Relaxed point defects in Ba2PdCu (R3m)

Each is one defect in a periodic cell, named by the atoms that it adds and removes. Nearby atoms may have rearranged, and its site needn't be the most stable one. Unless it was free, the lattice is the bulk crystal's, which may come from another functional.

One Cu vacancy (Ba24Cu11Pd12, net moment 0.2 μB), relaxed in r2SCAN+rVV10:
47
Lattice="-4.4868 -10.3619 8.2948 -4.4868 12.9524 -16.5896 2.2434 -22.0191 8.2948" pbc="T T T"
Cu -4.517 10.335 -14.556
Ba -4.489 5.18 -12.504
Ba -4.525 2.611 -8.231
Cu -4.525 -7.784 -6.261
Pd -2.383 -6.393 -6.28
Cu -6.736 -3.889 -6.258
Cu -2.25 -3.841 -6.255
Pd -4.506 -2.601 -6.271
Cu -4.451 -0.029 -6.255
Pd -6.728 1.132 -6.28
Pd -2.231 1.287 -6.266
Cu -2.202 3.869 -6.249
Ba -2.194 -9.038 -4.307
Ba -4.48 -12.95 -4.212
Ba -6.725 -9.062 -4.212
Ba -4.494 -5.177 -4.218
Ba -6.731 -1.303 -4.218
Ba -2.234 -1.29 -4.208
Ba -6.728 -11.656 -0.002
Ba -2.244 -11.658 -0.01
Ba -4.487 -7.772 -0.01
Ba -0.006 -7.775 -0.013
Ba -6.728 -3.884 0
Ba -2.245 -3.886 -0.007
Ba -6.69 -19.405 0.059
Ba -4.488 -15.586 0.064
Pd -2.119 -16.766 2.033
Cu -2.237 -14.203 2.046
Pd -4.488 -12.938 2.029
Pd 0.011 -12.945 2.03
Cu -4.477 -10.356 2.037
Cu -0.002 -10.361 2.039
Pd -2.241 -9.066 2.018
Cu -2.244 -6.478 2.039
Pd -4.475 -5.175 2.03
Pd -0.005 -5.196 2.023
Ba -2.276 -19.409 4.011
Ba -4.486 -15.581 4.011
Ba 0.005 -15.54 4.082
Ba -2.24 -11.646 4.08
Ba -4.475 -7.774 4.08
Ba -2.244 -22.02 8.288
Ba -0.016 -18.132 8.275
Ba -2.25 -14.262 8.275
Cu -2.246 -24.611 10.339
Pd -0.013 -23.322 10.316
Pd -2.259 -19.425 10.318
